Relaxed surfaces of KNi2O4 (P21/m)

Miller indices refer to the conventional cell with roughly a = 5.0 Å, b = 5.7 Å, c = 6.5 Å, beta = 104.9°. A slab's termination, or an adsorbate's site, needn't be the most stable one. Unless it was free, the lattice is the bulk crystal's, which may come from another functional.

A (201) slab (8 K, 16 Ni and 32 O atoms, net moment 8 μB), relaxed in r2SCAN+U with the first 28 atoms held:
56
Lattice="5.5647 0 0 0 14.8492 0 0 0 22.3671" pbc="T T F"
O 0.001 4.624 9.892
O 2.781 4.624 9.892
K 1.391 14.631 9.914
Ni 1.391 3.357 10.117
Ni 4.174 3.378 10.138
Ni 0 10.792 10.127
Ni 2.782 10.792 10.127
O 1.391 12.03 10.101
O 4.174 12.039 10.077
O 1.391 9.545 10.178
O 4.174 9.555 10.154
K 4.174 6.953 10.34
O 2.784 2.111 10.362
O 5.563 2.111 10.362
K 1.391 5.854 12.027
O 0.001 10.696 12.005
O 2.781 10.696 12.005
Ni 0 2.015 12.24
Ni 2.782 2.015 12.24
O 1.391 3.253 12.213
O 4.174 3.262 12.189
Ni 1.391 9.43 12.23
Ni 4.174 9.45 12.25
O 1.391 0.768 12.29
O 4.174 0.778 12.267
O 2.784 8.183 12.475
O 5.563 8.183 12.475
K 4.174 13.026 12.453
O 1.395 5.728 7.526
K 4.175 0.713 7.623
O 4.179 5.738 7.576
K 1.374 8.477 7.666
O 0.005 13.369 7.8
O 2.777 13.369 7.801
Ni 0.006 4.594 7.918
Ni 2.782 4.596 7.918
Ni 1.391 12.191 8.074
Ni 4.173 12.197 8.085
O 1.394 3.317 8.242
O 4.177 3.332 8.257
O 0.005 10.911 8.263
O 2.777 10.912 8.264
O 2.793 1.89 14.105
O 5.559 1.888 14.105
O 4.18 9.425 14.14
Ni 1.392 0.599 14.283
Ni 4.174 0.604 14.292
Ni 5.557 8.122 14.318
O 1.363 9.37 14.347
Ni 2.765 8.144 14.419
O 1.347 6.972 14.635
O 2.787 14.276 14.567
O 5.562 14.277 14.565
K 4.239 4.257 14.696
O 4.194 6.99 14.659
K 1.381 12.03 14.687

A (201) slab (8 K, 16 Ni and 32 O atoms, net moment 8 μB), relaxed in r2SCAN+U with the first 28 atoms held:
56
Lattice="5.5647 0 0 0 14.8492 0 0 0 22.3671" pbc="T T F"
O 0.001 4.624 8.642
O 2.781 4.624 8.642
K 1.391 14.631 8.664
O 1.391 12.03 8.85
O 4.174 12.039 8.826
Ni 1.391 3.357 8.866
Ni 4.174 3.378 8.887
O 1.391 9.545 8.927
O 4.174 9.555 8.903
Ni 0 10.792 8.876
Ni 2.782 10.792 8.876
O 2.784 2.111 9.111
O 5.563 2.111 9.111
K 4.174 6.953 9.089
K 1.391 5.854 10.776
O 0.001 10.696 10.754
O 2.781 10.696 10.754
O 4.174 3.262 10.939
O 1.391 0.768 11.039
O 4.174 0.778 11.016
Ni 0 2.015 10.989
Ni 2.782 2.015 10.989
O 1.391 3.253 10.962
Ni 1.391 9.43 10.979
Ni 4.174 9.45 10.999
O 2.784 8.183 11.224
O 5.563 8.183 11.224
K 4.174 13.026 11.202
O 1.391 5.714 6.254
O 4.174 5.729 6.316
K 4.173 0.711 6.38
K 1.393 8.425 6.389
O 0.005 13.359 6.542
O 2.778 13.359 6.542
Ni 0.003 4.587 6.664
Ni 2.78 4.587 6.664
Ni 1.391 12.183 6.818
Ni 4.174 12.188 6.828
O 1.391 3.312 6.996
O 4.174 3.325 7.014
O 0.009 10.903 7.014
O 2.774 10.903 7.014
O 2.791 1.904 12.851
O 5.556 1.904 12.851
O 1.391 9.482 12.85
O 4.174 9.495 12.869
Ni 1.391 0.619 13.037
Ni 4.174 0.623 13.047
Ni 2.785 8.22 13.201
Ni 5.562 8.22 13.201
O 2.787 14.297 13.323
O 5.56 14.297 13.322
K 4.175 4.381 13.479
O 1.391 7.078 13.549
K 1.391 12.096 13.487
O 4.174 7.093 13.611

A (201) slab with OH added as an adsorbate (1 H, 8 K, 16 Ni and 33 O atoms, net moment 7 μB), relaxed in r2SCAN+U with the first 14 atoms held:
58
Lattice="5.5647 0 0 0 14.8492 0 0 0 22.3671" pbc="T T F"
O 1.391 5.714 6.255
O 4.174 5.729 6.316
K 4.173 0.711 6.381
K 1.393 8.425 6.389
O 0.005 13.359 6.543
O 2.778 13.359 6.543
Ni 0.003 4.587 6.665
Ni 2.78 4.587 6.665
Ni 1.391 12.183 6.819
Ni 4.174 12.188 6.829
O 1.391 3.312 6.997
O 4.174 3.325 7.015
O 0.009 10.903 7.015
O 2.774 10.903 7.015
K 1.391 14.612 8.547
K 4.174 6.848 8.731
Ni 1.391 3.293 8.831
Ni 4.174 3.306 8.849
O 0.005 4.527 8.775
O 2.778 4.527 8.775
O 4.174 11.987 8.843
O 1.391 9.506 8.919
O 4.174 9.52 8.924
Ni 0.002 10.767 8.862
Ni 2.78 10.767 8.862
O 1.391 11.988 8.875
O 2.784 2.045 8.958
O 5.564 2.045 8.958
O 1.392 3.149 10.739
O 4.174 3.177 10.742
O 2.785 8.084 10.807
O 5.562 8.084 10.807
Ni 1.391 9.307 10.807
Ni 4.174 9.316 10.822
O 0.004 10.57 10.754
O 2.779 10.571 10.754
O 4.174 0.706 10.866
Ni 2.788 1.918 10.855
Ni 5.56 1.918 10.856
K 1.391 5.732 10.887
O 1.391 0.675 11.007
K 4.174 12.933 11.207
O 2.804 1.855 12.704
O 5.543 1.855 12.704
O 1.391 9.194 12.657
O 4.174 9.194 12.661
Ni 4.174 0.568 12.903
Ni 2.786 7.92 12.878
Ni 5.562 7.92 12.878
Ni 1.392 0.611 12.956
K 1.391 11.894 13.121
O 0.014 14.237 13.082
O 2.769 14.237 13.083
O 1.391 6.786 13.25
O 4.174 6.757 13.171
K 4.172 4.159 13.505
O 1.393 0.937 14.726
H 1.417 0.065 15.136

A (201) slab with O added as an adsorbate (8 K, 16 Ni and 33 O atoms, net moment 8 μB), relaxed in r2SCAN+U with the first 14 atoms held:
57
Lattice="5.5647 0 0 0 14.8492 0 0 0 22.3671" pbc="T T F"
O 1.391 5.714 6.255
O 4.174 5.729 6.316
K 4.173 0.711 6.381
K 1.393 8.425 6.389
O 0.005 13.359 6.543
O 2.778 13.359 6.543
Ni 0.003 4.587 6.665
Ni 2.78 4.587 6.665
Ni 1.391 12.183 6.819
Ni 4.174 12.188 6.829
O 1.391 3.312 6.997
O 4.174 3.325 7.015
O 0.009 10.903 7.015
O 2.774 10.903 7.015
K 1.391 14.627 8.482
K 4.173 6.865 8.718
Ni 1.392 3.298 8.834
O 0.006 4.535 8.779
O 2.777 4.535 8.779
O 4.174 11.988 8.844
Ni 4.174 3.313 8.856
O 1.392 9.504 8.925
O 4.174 9.522 8.93
Ni 0.003 10.769 8.86
Ni 2.781 10.769 8.86
O 1.392 11.989 8.87
O 2.79 2.056 8.957
O 5.558 2.056 8.958
O 1.392 3.139 10.746
O 0.007 10.583 10.748
O 2.778 10.583 10.748
Ni 2.786 1.897 10.846
Ni 5.562 1.897 10.847
O 4.173 3.163 10.76
O 2.794 8.097 10.836
O 5.557 8.096 10.836
Ni 1.392 9.328 10.814
Ni 4.175 9.336 10.835
O 1.391 0.676 10.876
O 4.175 0.676 10.856
K 1.39 5.742 10.878
K 4.176 12.886 11.247
O 2.786 1.769 12.705
O 5.561 1.77 12.705
O 1.392 9.281 12.662
O 4.175 9.253 12.681
Ni 1.392 0.485 12.888
Ni 4.174 0.494 12.905
Ni 0.02 7.988 12.899
Ni 2.764 7.989 12.899
O 4.174 6.718 13.197
O 1.393 6.828 13.242
O 2.784 14.169 13.191
O 5.563 14.17 13.194
K 1.394 11.903 13.325
K 4.166 3.977 13.471
O 4.176 6.388 14.509

A (201) slab with O added as an adsorbate (8 K, 16 Ni and 33 O atoms, net moment 8 μB), relaxed in r2SCAN+U with the first 14 atoms held:
57
Lattice="5.5647 0 0 0 14.8492 0 0 0 22.3671" pbc="T T F"
O 1.391 5.714 6.255
O 4.174 5.729 6.316
K 4.173 0.711 6.381
K 1.393 8.425 6.389
O 0.005 13.359 6.543
O 2.778 13.359 6.543
Ni 0.003 4.587 6.665
Ni 2.78 4.587 6.665
Ni 1.391 12.183 6.819
Ni 4.174 12.188 6.829
O 1.391 3.312 6.997
O 4.174 3.325 7.015
O 0.009 10.903 7.015
O 2.774 10.903 7.015
K 1.39 14.608 8.541
K 4.171 6.856 8.732
Ni 1.392 3.3 8.833
O 0.005 4.533 8.774
O 2.778 4.532 8.774
O 4.174 11.986 8.839
Ni 4.174 3.312 8.851
O 1.392 9.505 8.922
O 4.174 9.52 8.925
Ni 0.003 10.766 8.861
Ni 2.78 10.766 8.861
O 1.392 11.987 8.873
O 2.784 2.054 8.957
O 5.564 2.053 8.968
O 1.393 3.155 10.745
O 4.176 3.182 10.749
O 2.784 8.088 10.813
O 5.564 8.088 10.812
Ni 1.392 9.313 10.812
Ni 4.174 9.32 10.824
O 0.003 10.572 10.752
O 2.78 10.571 10.752
O 4.175 0.709 10.853
Ni 2.788 1.92 10.853
Ni 5.562 1.922 10.858
K 1.379 5.748 10.883
O 1.388 0.682 10.985
K 4.162 12.896 11.206
O 2.8 1.83 12.704
O 5.548 1.831 12.72
O 1.393 9.207 12.662
O 4.176 9.204 12.664
Ni 4.172 0.547 12.878
Ni 1.388 0.571 12.933
Ni 0 7.931 12.883
Ni 2.788 7.931 12.882
O 5.563 14.213 13.03
O 2.783 14.211 13.065
O 4.176 6.768 13.174
O 1.395 6.794 13.25
K 1.374 11.929 13.337
K 4.112 4.183 13.46
O 1.506 0.676 14.685

A (201) slab with O2H added as an adsorbate (1 H, 8 K, 16 Ni and 34 O atoms, net moment 7 μB), relaxed in r2SCAN+U with the first 14 atoms held:
59
Lattice="5.5647 0 0 0 14.8492 0 0 0 22.3671" pbc="T T F"
O 1.391 5.714 6.255
O 4.174 5.729 6.316
K 4.173 0.711 6.381
K 1.393 8.425 6.389
O 0.005 13.359 6.543
O 2.778 13.359 6.543
Ni 0.003 4.587 6.665
Ni 2.78 4.587 6.665
Ni 1.391 12.183 6.819
Ni 4.174 12.188 6.829
O 1.391 3.312 6.997
O 4.174 3.325 7.015
O 0.009 10.903 7.015
O 2.774 10.903 7.015
K 1.394 14.606 8.55
K 4.183 6.859 8.723
Ni 1.393 3.301 8.834
O 0.007 4.534 8.775
O 2.781 4.534 8.773
O 4.172 11.984 8.839
Ni 4.176 3.312 8.852
O 1.389 9.504 8.92
O 4.172 9.519 8.924
Ni 0.001 10.765 8.86
Ni 2.778 10.765 8.861
O 1.389 11.985 8.873
O 0.003 2.055 8.966
O 2.785 2.055 8.966
O 1.394 3.163 10.749
O 4.177 3.185 10.748
O 2.782 8.087 10.809
O 5.56 8.086 10.809
Ni 1.388 9.312 10.809
Ni 4.17 9.319 10.822
O 0 10.569 10.751
O 2.777 10.57 10.751
O 4.178 0.714 10.857
Ni 0 1.923 10.863
Ni 2.79 1.926 10.859
K 1.421 5.762 10.854
O 1.397 0.69 10.99
K 4.19 12.903 11.204
O 2.799 1.835 12.714
O 5.557 1.829 12.724
O 1.385 9.203 12.66
O 4.166 9.201 12.662
Ni 4.177 0.545 12.891
Ni 1.404 0.56 12.938
Ni 2.777 7.928 12.879
Ni 5.554 7.929 12.878
O 0.007 14.207 13.04
O 2.786 14.199 13.007
O 1.38 6.785 13.24
O 4.165 6.769 13.174
K 4.346 4.205 13.329
K 1.4 11.948 13.335
O 1.328 0.629 14.769
O 2.526 1.134 15.305
H 2.364 2.088 15.297

A (201) slab with O2H added as an adsorbate (1 H, 8 K, 16 Ni and 34 O atoms, net moment 7 μB), relaxed in r2SCAN+U with the first 14 atoms held:
59
Lattice="5.5647 0 0 0 14.8492 0 0 0 22.3671" pbc="T T F"
O 1.391 5.714 6.255
O 4.174 5.729 6.316
K 4.173 0.711 6.381
K 1.393 8.425 6.389
O 0.005 13.359 6.543
O 2.778 13.359 6.543
Ni 0.003 4.587 6.665
Ni 2.78 4.587 6.665
Ni 1.391 12.183 6.819
Ni 4.174 12.188 6.829
O 1.391 3.312 6.997
O 4.174 3.325 7.015
O 0.009 10.903 7.015
O 2.774 10.903 7.015
K 1.394 14.61 8.543
K 4.176 6.852 8.734
Ni 1.391 3.296 8.83
Ni 4.173 3.308 8.849
O 0.005 4.529 8.775
O 2.777 4.529 8.775
O 4.174 11.988 8.842
O 1.392 9.507 8.921
O 4.174 9.521 8.926
Ni 0.003 10.767 8.862
Ni 2.78 10.767 8.862
O 1.391 11.988 8.874
O 2.783 2.049 8.96
O 5.563 2.048 8.957
O 1.389 3.152 10.739
O 4.173 3.177 10.744
Ni 5.56 1.918 10.849
O 2.785 8.086 10.811
O 5.563 8.086 10.811
Ni 1.392 9.31 10.811
Ni 4.174 9.318 10.825
O 0.004 10.572 10.755
O 2.779 10.572 10.755
O 4.171 0.707 10.857
Ni 2.785 1.92 10.856
K 1.4 5.737 10.892
O 1.39 0.679 10.996
K 4.178 12.922 11.21
O 5.548 1.847 12.696
O 2.796 1.851 12.709
O 1.391 9.199 12.661
O 4.173 9.198 12.664
Ni 4.169 0.568 12.886
Ni 2.785 7.924 12.883
Ni 5.561 7.925 12.882
Ni 1.382 0.596 12.956
O 2.778 14.237 13.081
O 5.559 14.228 13.098
O 4.174 6.76 13.177
K 1.408 11.919 13.185
O 1.39 6.79 13.255
K 4.233 4.154 13.517
O 1.457 0.77 14.781
O 0.209 1.146 15.31
H 5.345 0.283 15.421

A (201) slab with OH added as an adsorbate (1 H, 8 K, 16 Ni and 33 O atoms, net moment 7 μB), relaxed in r2SCAN+U with the first 14 atoms held:
58
Lattice="5.5647 0 0 0 14.8492 0 0 0 22.3671" pbc="T T F"
O 1.391 5.714 6.255
O 4.174 5.729 6.316
K 4.173 0.711 6.381
K 1.393 8.425 6.389
O 0.005 13.359 6.543
O 2.778 13.359 6.543
Ni 0.003 4.587 6.665
Ni 2.78 4.587 6.665
Ni 1.391 12.183 6.819
Ni 4.174 12.188 6.829
O 1.391 3.312 6.997
O 4.174 3.325 7.015
O 0.009 10.903 7.015
O 2.774 10.903 7.015
K 1.39 14.622 8.505
K 4.181 6.85 8.741
Ni 1.389 3.3 8.835
O 0.004 4.535 8.775
O 2.775 4.536 8.775
O 4.173 11.989 8.847
Ni 4.171 3.314 8.854
O 1.385 9.502 8.926
O 4.184 9.515 8.931
Ni 0.004 10.77 8.862
Ni 2.782 10.765 8.857
O 1.396 11.986 8.868
O 2.786 2.058 8.963
O 5.556 2.057 8.963
O 1.386 3.155 10.746
O 2.786 10.588 10.735
O 4.169 3.176 10.754
K 1.39 5.766 10.836
O 2.785 8.119 10.817
Ni 1.397 9.34 10.823
Ni 4.176 9.343 10.831
O 0.005 10.589 10.751
O 1.387 0.693 10.899
O 4.168 0.691 10.878
Ni 2.78 1.912 10.857
Ni 5.557 1.912 10.856
O 0.004 8.096 10.944
K 4.151 12.893 11.287
O 2.782 1.811 12.716
O 5.551 1.811 12.715
O 1.415 9.274 12.668
O 4.162 9.275 12.664
Ni 1.383 0.524 12.913
Ni 4.165 0.533 12.931
Ni 2.794 7.993 12.866
Ni 5.562 8.036 12.941
O 4.19 6.816 13.022
O 1.392 6.846 13.167
O 2.772 14.209 13.233
O 5.555 14.21 13.23
K 4.196 4.206 13.291
K 1.325 11.893 13.558
O 5.547 8.367 14.707
H 0.556 7.662 15.039

A (201) slab with O added as an adsorbate (8 K, 16 Ni and 33 O atoms, net moment 6 μB), relaxed in r2SCAN+U with the first 14 atoms held:
57
Lattice="5.5647 0 0 0 14.8492 0 0 0 22.3671" pbc="T T F"
O 1.391 5.714 6.255
O 4.174 5.729 6.316
K 4.173 0.711 6.381
K 1.393 8.425 6.389
O 0.005 13.359 6.543
O 2.778 13.359 6.543
Ni 0.003 4.587 6.665
Ni 2.78 4.587 6.665
Ni 1.391 12.183 6.819
Ni 4.174 12.188 6.829
O 1.391 3.312 6.997
O 4.174 3.325 7.015
O 0.009 10.903 7.015
O 2.774 10.903 7.015
K 1.389 14.626 8.502
K 4.184 6.847 8.74
Ni 1.392 3.298 8.834
O 0.007 4.533 8.774
O 2.778 4.534 8.772
O 4.171 11.99 8.846
Ni 4.174 3.313 8.854
O 1.382 9.506 8.922
O 4.179 9.518 8.935
Ni 0.001 10.772 8.862
Ni 2.779 10.768 8.858
O 1.392 11.989 8.868
O 2.79 2.057 8.962
O 5.559 2.056 8.962
O 1.391 3.153 10.745
O 2.781 10.588 10.741
O 4.174 3.175 10.755
K 1.402 5.756 10.817
O 2.778 8.119 10.806
Ni 1.389 9.336 10.818
Ni 4.17 9.341 10.83
O -0.001 10.587 10.754
O 1.393 0.691 10.895
O 4.174 0.69 10.875
Ni 2.786 1.912 10.856
Ni 5.562 1.911 10.855
O 5.559 8.093 10.92
K 4.16 12.901 11.277
O 2.79 1.808 12.715
O 5.559 1.806 12.714
O 1.397 9.248 12.667
O 4.154 9.25 12.671
Ni 2.775 7.967 12.849
Ni 1.391 0.52 12.908
Ni 4.173 0.529 12.926
Ni 5.545 7.996 12.914
O 4.166 6.787 12.981
O 1.386 6.813 13.139
O 2.781 14.204 13.223
O 5.563 14.204 13.218
K 4.255 4.203 13.341
K 1.352 11.903 13.507
O 0.053 8.173 14.658

A (201) slab with O2H added as an adsorbate (1 H, 8 K, 16 Ni and 34 O atoms, net moment 7 μB), relaxed in r2SCAN+U with the first 14 atoms held:
59
Lattice="5.5647 0 0 0 14.8492 0 0 0 22.3671" pbc="T T F"
O 1.391 5.714 6.255
O 4.174 5.729 6.316
K 4.173 0.711 6.381
K 1.393 8.425 6.389
O 0.005 13.359 6.543
O 2.778 13.359 6.543
Ni 0.003 4.587 6.665
Ni 2.78 4.587 6.665
Ni 1.391 12.183 6.819
Ni 4.174 12.188 6.829
O 1.391 3.312 6.997
O 4.174 3.325 7.015
O 0.009 10.903 7.015
O 2.774 10.903 7.015
K 1.395 14.636 8.488
K 4.186 6.854 8.746
Ni 1.395 3.3 8.83
O 0.009 4.535 8.769
O 2.782 4.534 8.768
O 4.168 11.993 8.844
Ni 4.178 3.314 8.851
O 1.379 9.51 8.939
O 4.176 9.525 8.941
Ni 2.777 10.772 8.865
Ni 5.563 10.775 8.868
O 1.39 11.994 8.872
O 2.794 2.059 8.958
O 5.562 2.059 8.957
O 1.397 3.157 10.739
Ni 0.004 1.916 10.848
O 4.181 3.179 10.751
K 1.417 5.762 10.77
O 2.776 8.125 10.808
Ni 1.384 9.338 10.831
Ni 4.165 9.344 10.846
O 2.773 10.597 10.755
O 5.561 10.596 10.767
O 1.399 0.695 10.887
O 4.18 0.698 10.865
Ni 2.792 1.917 10.85
O 5.558 8.1 10.924
K 4.179 12.934 11.233
O 0.004 1.813 12.707
O 2.799 1.815 12.709
O 1.388 9.232 12.687
O 4.15 9.232 12.687
Ni 1.402 0.53 12.898
Ni 4.183 0.538 12.914
Ni 2.771 7.944 12.856
Ni 5.554 7.966 12.923
O 4.164 6.763 12.97
O 1.38 6.773 13.064
K 1.407 11.95 13.192
O 0.009 14.21 13.193
O 2.794 14.211 13.194
K 4.304 4.216 13.344
O 5.436 8.076 14.751
O 1.09 8.459 15.326
H 1.007 9.423 15.377

A (201) slab with O2H added as an adsorbate (1 H, 8 K, 16 Ni and 34 O atoms, net moment 9 μB), relaxed in r2SCAN+U with the first 14 atoms held:
59
Lattice="5.5647 0 0 0 14.8492 0 0 0 22.3671" pbc="T T F"
O 1.391 5.714 6.255
O 4.174 5.729 6.316
K 4.173 0.711 6.381
K 1.393 8.425 6.389
O 0.005 13.359 6.543
O 2.778 13.359 6.543
Ni 0.003 4.587 6.665
Ni 2.78 4.587 6.665
Ni 1.391 12.183 6.819
Ni 4.174 12.188 6.829
O 1.391 3.312 6.997
O 4.174 3.325 7.015
O 0.009 10.903 7.015
O 2.774 10.903 7.015
K 1.39 14.626 8.487
K 4.171 6.862 8.719
Ni 1.39 3.3 8.833
O 0.004 4.534 8.774
O 2.775 4.534 8.775
O 4.177 11.988 8.845
Ni 4.172 3.313 8.852
O 1.395 9.504 8.922
O 4.177 9.52 8.924
Ni 0.006 10.767 8.862
Ni 2.783 10.767 8.863
O 1.394 11.989 8.873
O 2.787 2.057 8.958
O 5.557 2.057 8.958
O 1.389 3.15 10.745
Ni 2.783 1.907 10.849
Ni 5.56 1.908 10.85
O 4.171 3.171 10.752
K 1.364 5.767 10.836
O 0.003 8.084 10.808
O 2.793 8.084 10.811
Ni 1.395 9.306 10.808
Ni 4.182 9.315 10.822
O 0.01 10.568 10.753
O 2.784 10.571 10.751
O 1.388 0.687 10.885
O 4.171 0.687 10.864
K 4.172 12.901 11.241
O 2.785 1.796 12.709
O 5.555 1.797 12.71
O 1.407 9.211 12.659
O 4.173 9.216 12.658
Ni 1.388 0.51 12.896
Ni 4.17 0.518 12.912
Ni 2.791 7.935 12.878
Ni 0.005 7.971 12.968
O 1.416 6.787 13.21
O 4.168 6.773 13.193
K 1.389 11.882 13.218
O 2.78 14.191 13.2
O 5.561 14.192 13.201
K 4.13 4.171 13.287
O 5.282 8.302 15.069
O 0.883 8.192 15.749
H 0.601 8.155 16.679

A (201) slab with O2H added as an adsorbate (1 H, 8 K, 16 Ni and 34 O atoms, net moment 7 μB), relaxed in r2SCAN+U with the first 14 atoms held:
59
Lattice="5.5647 0 0 0 14.8492 0 0 0 22.3671" pbc="T T F"
O 1.391 5.714 6.255
O 4.174 5.729 6.316
K 4.173 0.711 6.381
K 1.393 8.425 6.389
O 0.005 13.359 6.543
O 2.778 13.359 6.543
Ni 0.003 4.587 6.665
Ni 2.78 4.587 6.665
Ni 1.391 12.183 6.819
Ni 4.174 12.188 6.829
O 1.391 3.312 6.997
O 4.174 3.325 7.015
O 0.009 10.903 7.015
O 2.774 10.903 7.015
K 1.386 14.627 8.502
K 4.179 6.85 8.738
Ni 1.386 3.299 8.834
O 0.001 4.535 8.774
O 2.772 4.535 8.774
O 4.177 11.991 8.847
Ni 4.168 3.314 8.854
O 1.39 9.505 8.928
O 4.188 9.518 8.935
Ni 0.008 10.773 8.863
Ni 2.786 10.768 8.859
O 1.399 11.989 8.868
O 2.783 2.058 8.963
O 5.551 2.057 8.962
O 1.38 3.156 10.745
O 2.79 10.588 10.738
O 4.164 3.177 10.755
K 1.381 5.765 10.814
O 2.796 8.119 10.812
Ni 1.403 9.337 10.819
Ni 4.185 9.344 10.831
O 0.012 10.591 10.753
O 1.38 0.693 10.898
O 4.161 0.692 10.878
Ni 2.774 1.914 10.857
Ni 5.55 1.913 10.856
O 0.009 8.1 10.928
K 4.129 12.903 11.278
O 2.772 1.812 12.716
O 5.542 1.811 12.715
O 1.43 9.265 12.66
O 4.176 9.269 12.672
Ni 1.373 0.525 12.913
Ni 4.154 0.535 12.931
Ni 2.805 7.98 12.858
Ni 0.025 8.038 12.959
O 1.41 6.834 13.131
O 4.209 6.826 13.078
O 2.761 14.209 13.232
O 5.542 14.211 13.225
K 4.194 4.217 13.336
K 1.258 11.891 13.54
O 0.101 8.323 14.776
O 5.415 9.682 15.049
H 4.447 9.71 15.07

A (201) slab with O2H added as an adsorbate (1 H, 8 K, 16 Ni and 34 O atoms, net moment 7 μB), relaxed in r2SCAN+U with the first 14 atoms held:
59
Lattice="5.5647 0 0 0 14.8492 0 0 0 22.3671" pbc="T T F"
O 1.391 5.714 6.255
O 4.174 5.729 6.316
K 4.173 0.711 6.381
K 1.393 8.425 6.389
O 0.005 13.359 6.543
O 2.778 13.359 6.543
Ni 0.003 4.587 6.665
Ni 2.78 4.587 6.665
Ni 1.391 12.183 6.819
Ni 4.174 12.188 6.829
O 1.391 3.312 6.997
O 4.174 3.325 7.015
O 0.009 10.903 7.015
O 2.774 10.903 7.015
K 1.386 14.625 8.507
K 4.18 6.851 8.737
Ni 1.385 3.3 8.835
O 0 4.536 8.774
O 2.772 4.536 8.774
O 4.177 11.99 8.848
Ni 4.167 3.315 8.855
O 1.39 9.503 8.928
O 4.19 9.517 8.935
Ni 0.009 10.772 8.863
Ni 2.787 10.767 8.858
O 1.4 11.988 8.867
O 2.782 2.059 8.964
O 5.551 2.058 8.964
O 1.379 3.158 10.746
O 2.792 10.589 10.736
O 4.162 3.18 10.756
K 1.383 5.766 10.816
O 2.798 8.121 10.816
Ni 1.405 9.34 10.821
Ni 4.186 9.347 10.833
O 0.013 10.593 10.753
O 1.378 0.696 10.901
O 4.159 0.695 10.881
Ni 2.772 1.916 10.859
Ni 5.549 1.915 10.858
O 0.009 8.1 10.94
K 4.121 12.901 11.287
O 2.77 1.816 12.718
O 5.54 1.816 12.717
O 1.436 9.277 12.662
O 4.181 9.279 12.675
Ni 1.37 0.529 12.916
Ni 4.151 0.539 12.934
Ni 2.812 7.989 12.861
Ni 0.033 8.049 12.957
O 1.417 6.842 13.127
O 4.215 6.839 13.091
O 2.758 14.214 13.238
O 5.539 14.216 13.231
K 4.193 4.225 13.318
K 1.235 11.891 13.562
O 0.154 8.324 14.772
O 5.389 9.662 15.076
H 4.426 9.621 15.169

A (201) slab (8 K, 16 Ni and 32 O atoms, net moment 8 μB), relaxed in r2SCAN+U with the first 14 atoms held:
56
Lattice="5.5647 0 0 0 14.8492 0 0 0 22.3671" pbc="T T F"
O 1.391 5.714 6.255
O 4.174 5.729 6.316
K 4.173 0.711 6.381
K 1.393 8.425 6.389
O 0.005 13.359 6.543
O 2.778 13.359 6.543
Ni 0.003 4.587 6.665
Ni 2.78 4.587 6.665
Ni 1.391 12.183 6.819
Ni 4.174 12.188 6.829
O 1.391 3.312 6.997
O 4.174 3.325 7.015
O 0.009 10.903 7.015
O 2.774 10.903 7.015
K 1.391 14.63 8.484
K 4.174 6.854 8.721
Ni 1.391 3.298 8.833
O 0.006 4.533 8.776
O 2.776 4.533 8.776
O 4.174 11.99 8.845
Ni 4.173 3.312 8.853
O 1.391 9.509 8.92
O 4.174 9.523 8.925
Ni 0.002 10.769 8.862
Ni 2.78 10.769 8.862
O 1.391 11.99 8.873
O 2.789 2.055 8.958
O 5.557 2.055 8.958
O 1.391 3.146 10.743
Ni 2.785 1.905 10.848
Ni 5.561 1.905 10.848
O 4.173 3.169 10.753
O 2.785 8.084 10.804
O 5.563 8.084 10.804
Ni 1.391 9.308 10.807
Ni 4.174 9.316 10.821
O 0.003 10.57 10.754
O 2.779 10.569 10.754
O 1.391 0.684 10.884
O 4.173 0.685 10.863
K 1.39 5.747 10.858
K 4.173 12.903 11.24
O 2.787 1.794 12.708
O 5.558 1.793 12.708
O 1.392 9.19 12.658
O 4.174 9.19 12.661
Ni 1.39 0.508 12.895
Ni 4.172 0.516 12.911
Ni 2.786 7.915 12.872
Ni 5.563 7.915 12.872
O 1.392 6.775 13.236
O 4.174 6.753 13.163
K 1.39 11.898 13.241
O 2.782 14.189 13.196
O 5.563 14.189 13.195
K 4.171 4.163 13.325
